Relaxed surfaces of Ir2Si3Te3 (R-3)

Miller indices refer to the conventional cell with roughly a = 12.4 Å, c = 15.2 Å. A slab's termination, or an adsorbate's site, needn't be the most stable one. Unless it was free, the lattice is the bulk crystal's, which may come from another functional.

A (10-11) slab (16 Ir, 24 Si and 24 Te atoms), relaxed in r2SCAN+rVV10 with the first 32 atoms held:
64
Lattice="8.8282 0 0 0.0598 8.828 0 0 0 30.7612" pbc="T T F"
Te 1.345 0.119 11.63
Te 4.605 7.625 11.566
Si 4.536 1.627 11.735
Si 7.527 0.131 11.857
Ir 6.706 2.252 12.396
Ir 2.297 6.585 12.502
Ir 2.467 2.345 12.593
Ir 6.886 6.84 12.649
Si 3.146 4.51 13.213
Si 0.182 6.053 13.341
Te 5.793 4.566 13.442
Te 0.111 3.223 13.496
Si 3.013 1.52 14.71
Te 3.283 7.701 14.721
Te 5.844 1.365 14.763
Si 6.114 7.546 14.773
Te 3.334 4.5 16.042
Te 0.188 5.843 15.988
Si 0.117 3.013 16.143
Si 5.981 4.556 16.27
Ir 2.241 2.226 16.835
Ir 6.66 6.721 16.89
Ir 6.83 2.48 16.982
Ir 2.421 6.814 17.088
Si 1.54 0.107 17.626
Si 4.591 7.438 17.749
Te 7.723 0.119 17.854
Te 4.522 1.44 17.918
Si 7.469 3.155 19.143
Te 1.471 3.324 19.114
Te 7.716 5.801 19.197
Si 1.718 5.97 19.168
Te 0.076 5.759 7.061
Te 3.312 4.436 7.215
Si 0.033 3.082 7.578
Si 5.803 4.473 7.871
Ir 2.112 2.207 8.113
Ir 6.611 6.552 8.244
Ir 6.774 2.451 8.307
Ir 2.311 6.695 8.285
Si 1.459 0.032 8.775
Si 4.499 7.355 8.889
Te 7.649 0.037 9.005
Te 4.445 1.296 8.961
Te 1.448 3.302 10.298
Si 1.682 5.969 10.321
Si 7.455 3.116 10.364
Te 7.715 5.773 10.398
Te 4.687 7.719 20.414
Te 1.408 0.214 20.468
Si 4.68 1.718 20.534
Si 7.587 0.239 20.761
Ir 6.795 2.371 21.244
Ir 2.366 6.659 21.325
Ir 2.58 2.439 21.385
Ir 6.946 6.947 21.504
Si 3.332 4.6 21.679
Si 0.229 5.997 21.912
Te 5.779 4.662 22.358
Te 0.219 3.401 22.505
Si 3.606 1.242 23.036
Te 6.011 1.487 23.741
Si 6.216 7.554 23.666
Te 3.254 7.674 23.72

A (10-11) slab (16 Ir, 24 Si and 24 Te atoms), relaxed in r2SCAN+rVV10:
64
Lattice="8.8282 0 0 0.0598 8.828 0 0 0 32.0175" pbc="T T F"
Te 2.727 8.748 7.479
Si 4.691 6.944 7.763
Te 0.042 5.696 8.217
Te 3.307 4.438 8.307
Si 8.838 3.102 8.855
Si 5.741 4.454 9.142
Ir 2.083 2.097 9.318
Ir 6.427 6.608 9.4
Ir 2.348 6.803 9.497
Ir 6.744 2.462 9.606
Si 1.386 0.027 10.143
Te 7.594 0.038 10.207
Te 4.424 1.363 10.292
Si 4.445 7.454 10.292
Te 1.465 3.302 11.531
Si 7.465 3.153 11.647
Te 7.705 5.794 11.625
Si 1.701 5.931 11.553
Te 1.324 0.119 12.912
Te 4.602 7.659 12.889
Si 4.549 1.641 12.962
Si 7.511 0.132 13.108
Ir 6.718 2.259 13.677
Ir 2.48 2.352 13.844
Ir 2.298 6.584 13.762
Ir 6.892 6.839 13.919
Si 3.153 4.513 14.477
Si 0.183 6.04 14.595
Te 5.804 4.568 14.715
Te 0.124 3.224 14.767
Te 5.851 1.365 16.028
Si 3.011 1.528 15.968
Si 6.116 7.537 16.05
Te 3.276 7.7 15.989
Te 3.323 4.497 17.302
Te 0.175 5.842 17.251
Si 0.116 3.026 17.422
Si 5.974 4.552 17.541
Ir 2.235 2.226 18.099
Ir 6.647 6.714 18.173
Ir 6.829 2.482 18.256
Ir 2.409 6.806 18.34
Si 1.557 0.106 18.909
Te 7.743 0.119 19.105
Te 4.525 1.407 19.129
Si 4.578 7.425 19.055
Te 1.422 3.271 20.393
Si 1.662 5.913 20.371
Si 7.426 3.135 20.465
Te 7.662 5.764 20.486
Si 4.682 1.612 21.725
Te 4.703 7.703 21.726
Te 1.473 0.199 21.81
Si 7.682 0.211 21.875
Ir 2.383 6.603 22.412
Ir 6.779 2.263 22.52
Ir 2.7 2.458 22.617
Ir 7.044 6.968 22.699
Si 3.386 4.611 22.875
Si 0.289 5.964 23.162
Te 5.82 4.628 23.71
Te 0.257 3.369 23.801
Si 4.436 2.121 24.254
Te 6.4 0.318 24.538

A (10-11) slab (16 Ir, 24 Si and 24 Te atoms), relaxed in r2SCAN+rVV10:
64
Lattice="8.8282 0 0 0.0598 8.828 0 0 0 32.0175" pbc="T T F"
Te 2.815 8.771 7.496
Si 4.825 6.981 7.667
Te 8.865 5.703 8.212
Te 3.319 4.429 8.33
Si 0.026 3.121 8.874
Si 5.729 4.467 9.162
Ir 2.091 2.1 9.324
Ir 6.431 6.623 9.386
Ir 2.331 6.805 9.5
Ir 6.751 2.469 9.61
Si 1.381 0.03 10.136
Te 7.595 0.042 10.224
Te 4.422 1.363 10.306
Si 4.435 7.458 10.257
Te 1.456 3.298 11.536
Te 7.707 5.79 11.631
Si 1.694 5.936 11.552
Si 7.482 3.153 11.655
Te 1.321 0.116 12.916
Te 4.603 7.649 12.872
Si 4.548 1.63 12.968
Si 7.513 0.128 13.122
Ir 6.717 2.255 13.678
Ir 2.478 2.347 13.849
Ir 2.3 6.582 13.761
Ir 6.89 6.837 13.921
Si 3.154 4.511 14.476
Si 0.184 6.037 14.594
Te 5.799 4.565 14.714
Te 0.123 3.221 14.77
Te 5.849 1.366 16.032
Si 3.016 1.526 15.97
Si 6.111 7.54 16.047
Te 3.278 7.699 15.986
Te 0.176 5.844 17.247
Te 3.328 4.5 17.304
Si 0.115 3.028 17.424
Si 5.973 4.555 17.542
Ir 2.237 2.228 18.096
Ir 6.649 6.718 18.169
Ir 6.827 2.483 18.257
Ir 2.41 6.81 18.34
Si 1.554 0.11 18.896
Si 4.579 7.435 19.049
Te 7.746 0.121 19.101
Te 4.524 1.416 19.146
Te 1.42 3.275 20.386
Si 1.645 5.912 20.362
Si 7.433 3.129 20.466
Te 7.671 5.768 20.482
Te 4.705 7.703 21.712
Te 1.472 0.195 21.793
Si 4.692 1.607 21.76
Si 7.686 0.208 21.881
Ir 2.376 6.596 22.407
Ir 6.796 2.261 22.517
Ir 2.696 2.443 22.631
Ir 7.036 6.965 22.694
Si 3.398 4.598 22.855
Si 0.273 5.944 23.143
Te 5.808 4.636 23.687
Te 0.262 3.362 23.806
Si 4.302 2.085 24.351
Te 6.312 0.294 24.522

A (0001) slab (16 Ir, 24 Si and 24 Te atoms), relaxed in r2SCAN+rVV10:
64
Lattice="12.4426 0 0 6.2213 10.7756 0 0 0 24.6064" pbc="T T F"
Te 13.297 5.24 7.196
Te 16.967 8.97 7.212
Te 10.631 7.577 7.372
Te 3.157 2.745 8.036
Te 8.479 1.321 8.075
Te 7.198 6.676 8.14
Ir 3.135 5.401 8.668
Ir 9.477 5.445 8.724
Ir 18.511 10.669 8.672
Ir 6.173 0.037 8.767
Si 11.656 4.617 8.974
Si 15.654 7.693 8.991
Si 10.635 9.323 9.088
Si 5.108 1.87 9.632
Si 8.34 3.546 9.59
Si 5.317 5.398 9.579
Si 1.021 1.751 9.658
Si 16.467 10.735 9.721
Si 7.235 8.986 9.761
Si 14.565 4.778 10.6
Si 9.346 6.616 10.657
Si 13.432 10.148 10.664
Ir 6.262 3.601 10.805
Ir 12.558 3.594 10.849
Ir 9.279 8.954 10.942
Ir 15.451 9 10.907
Te 3.039 0.824 11.192
Te 10.289 2.216 11.156
Te 5.379 7.768 11.22
Te 7.098 1.577 12.265
Te 4.101 3.894 12.314
Te 7.537 5.346 12.317
Te 11.127 5.43 12.289
Te 14.563 6.882 12.293
Te 11.565 9.199 12.341
Te 13.285 3.008 13.386
Te 15.625 9.951 13.414
Te 8.375 8.559 13.451
Ir 3.213 1.776 13.699
Ir 9.385 1.822 13.665
Ir 6.106 7.182 13.757
Ir 12.402 7.174 13.802
Si 5.232 0.628 13.943
Si 9.318 4.159 13.95
Si 4.099 5.998 14.006
Si 11.429 1.789 14.846
Si 2.197 0.04 14.886
Si 17.643 9.024 14.948
Si 13.347 5.377 15.027
Si 10.324 7.229 15.017
Si 13.556 8.906 14.975
Si 8.029 1.453 15.519
Si 3.01 3.083 15.616
Si 7.008 6.158 15.633
Ir 12.491 10.739 15.839
Ir 0.152 0.107 15.935
Ir 9.187 5.331 15.883
Ir 15.529 5.375 15.939
Te 11.466 4.099 16.467
Te 10.185 9.455 16.531
Te 15.507 8.03 16.57
Te 8.033 3.199 17.235
Te 1.697 1.805 17.394
Te 5.367 5.536 17.41

A (10-14) slab (24 Ir, 36 Si and 36 Te atoms), relaxed in r2SCAN+rVV10:
96
Lattice="12.4426 0 0 0 15.2563 0 0 0 25.241" pbc="T T F"
Te 2.371 2.577 7.295
Ir 0.079 1.211 7.539
Si 10.894 14.955 7.536
Ir 6.15 1.257 7.631
Te 9.344 3.971 7.74
Te 6.983 6.583 7.799
Si 7.154 14.648 8.312
Te 4.224 8.542 8.44
Si 4.068 0.816 8.54
Si 9.208 11.736 8.57
Te 5.389 12.848 8.696
Te 7.376 9.984 8.837
Si 11.395 2.655 8.896
Te 11.103 10.102 8.904
Ir 9.309 14.029 8.919
Si 7.33 2.584 9.081
Te 0.896 7.516 9.056
Ir 3.063 14.073 9.074
Si 1.059 15.186 9.133
Ir 3.199 6.187 9.221
Ir 9.317 6.238 9.185
Si 5.365 5.368 9.286
Te 2.213 11.499 9.356
Si 2.1 4.133 9.5
Te 9.323 1.13 10.123
Si 11.481 5.903 10.056
Si 9.184 8.408 10.128
Te 11.617 13.725 10.36
Te 4.029 2.433 10.611
Ir 0.011 3.814 10.637
Si 4.14 10.008 10.634
Ir 6.321 3.845 10.74
Si 8.322 5.05 10.832
Ir 6.14 11.336 10.885
Ir 0.006 11.293 10.958
Te 8.408 12.688 11.111
Te 0.848 1.438 11.434
Si 3.15 6.698 11.417
Si 1.032 9.209 11.4
Te 3.123 14.081 11.614
Si 10.403 10.854 12
Te 10.299 3.583 12.144
Te 11.581 7.566 12.32
Ir 3.084 8.803 12.42
Ir 9.252 8.899 12.444
Si 7.174 9.987 12.483
Si 5.185 12.699 12.544
Te 1.344 4.948 12.587
Te 4.877 5.061 12.654
Si 1.036 12.567 12.697
Si 11.489 0.023 12.758
Ir 9.412 1.11 12.797
Ir 3.137 1.207 12.821
Te 7.083 2.443 12.921
Te 8.364 6.427 13.097
Si 8.261 14.412 13.241
Te 3.098 11.185 13.627
Si 5.189 0.801 13.841
Si 3.072 3.311 13.824
Te 5.374 8.572 13.807
Te 10.256 12.578 14.13
Ir 6.215 13.972 14.283
Si 10.342 4.96 14.409
Ir 0.081 13.93 14.356
Ir 12.343 6.164 14.501
Si 2.081 0.001 14.607
Ir 6.211 6.195 14.604
Te 2.192 7.577 14.63
Te 7.047 11.541 14.881
Si 9.48 1.602 15.113
Te 9.341 8.879 15.118
Si 7.183 4.106 15.185
Si 4.121 5.876 15.741
Te 4.008 13.767 15.885
Ir 3.022 3.822 16.02
Si 0.856 4.642 15.955
Ir 9.347 3.771 16.055
Si 5.163 10.08 16.108
Te 5.325 2.494 16.184
Si 11.334 7.426 16.16
Ir 3.158 11.193 16.167
Si 7.269 7.354 16.345
Ir 9.355 11.237 16.322
Te 7.561 15.164 16.337
Te 11.288 0.026 16.403
Te 0.832 12.418 16.545
Si 2.154 9.193 16.701
Si 9.456 13.53 16.671
Te 1.997 1.467 16.801
Si 11.51 10.618 16.929
Te 11.681 3.427 17.442
Te 9.32 6.039 17.501
Ir 0.071 8.753 17.61
Ir 6.142 8.799 17.702
Si 7.77 10.311 17.705
Te 3.85 7.432 17.946

A (2-1-13) slab (24 Ir, 36 Si and 36 Te atoms), relaxed in r2SCAN+rVV10:
96
Lattice="8.8282 0 0 0.0598 19.6868 0 0 0 27.8728" pbc="T T F"
Te 2.419 8.992 7.285
Ir 2.278 12.883 7.47
Si 4.448 13.186 8.039
Si 2.144 11.019 8.698
Te 7.634 14.223 8.743
Si 1.407 14.47 8.861
Si 0.079 17.702 8.875
Ir 2.136 16.685 9.046
Te 3.387 19.048 9.091
Te 3.025 2.905 9.198
Ir 2.534 7.144 9.23
Te 4.49 15.55 9.317
Ir 6.847 16.783 9.262
Te 0.061 0.634 9.502
Si 5.854 18.79 9.733
Si 5.437 2.667 9.964
Te 0.152 7.332 10.045
Te 5.837 5.116 10.405
Si 2.955 5.276 10.557
Te 4.639 12.169 10.552
Te 5.848 8.546 10.727
Si 3.207 8.64 10.766
Ir 6.548 0.944 10.927
Ir 2.328 10.805 10.967
Ir 2.332 1 11.102
Ir 6.863 10.937 11.182
Si 0.183 9.916 11.32
Si 7.584 13.181 11.35
Te 1.389 13.268 11.272
Si 7.568 16.503 11.389
Te 1.502 16.715 11.489
Si 4.605 14.622 11.898
Si 4.452 1.21 12.042
Si 0.116 5.968 12.382
Si 1.529 2.662 12.51
Te 7.784 18.892 12.599
Te 7.726 2.573 12.729
Si 1.724 19.077 12.656
Ir 2.227 4.909 12.765
Ir 6.776 14.836 12.812
Ir 6.826 5.078 12.954
Te 3.334 7.292 13.128
Ir 2.55 14.854 13.072
Si 5.986 7.261 13.24
Si 6.062 10.564 13.29
Te 4.52 3.748 13.364
Te 3.267 10.799 13.429
Te 0.184 8.525 13.581
Te 0.175 15.227 14.292
Te 5.919 12.953 14.444
Te 4.607 0.317 14.509
Si 3.124 13.188 14.582
Si 3.201 16.491 14.633
Te 5.853 16.46 14.745
Ir 6.637 8.898 14.801
Ir 2.36 18.674 14.919
Te 1.401 1.493 15.144
Ir 2.411 8.916 15.061
Ir 6.959 18.843 15.108
Si 7.463 4.675 15.216
Te 1.403 4.86 15.274
Si 7.598 1.403 15.363
Si 0.242 17.784 15.49
Si 4.675 2.856 15.831
Si 4.582 9.13 15.975
Te 7.685 7.037 16.384
Si 1.619 7.249 16.483
Si 1.603 10.571 16.523
Te 7.798 10.484 16.6
Si 0.175 13.836 16.553
Ir 2.324 12.815 16.69
Ir 6.795 3.065 16.77
Ir 2.579 3.121 16.945
Ir 6.859 12.947 16.906
Si 5.98 15.112 17.107
Te 3.338 15.206 17.146
Te 4.548 11.583 17.321
Si 6.232 18.476 17.316
Te 3.35 18.636 17.468
Te 0.207 16.42 17.827
Si 3.69 1.398 17.909
Si 3.333 4.962 18.14
Te 0.238 3.431 18.37
Ir 2.339 6.969 18.61
Te 4.697 8.202 18.556
Ir 6.653 16.608 18.643
Te 6.102 1.161 18.675
Te 5.8 4.704 18.782
Ir 7.05 7.067 18.827
Si 0.28 6.05 18.998
Si 7.779 9.282 19.012
Te 1.553 9.529 19.13
Si 7.043 12.733 19.175
Si 4.739 10.566 19.833
Ir 6.909 10.869 20.403
Te 6.767 14.76 20.587
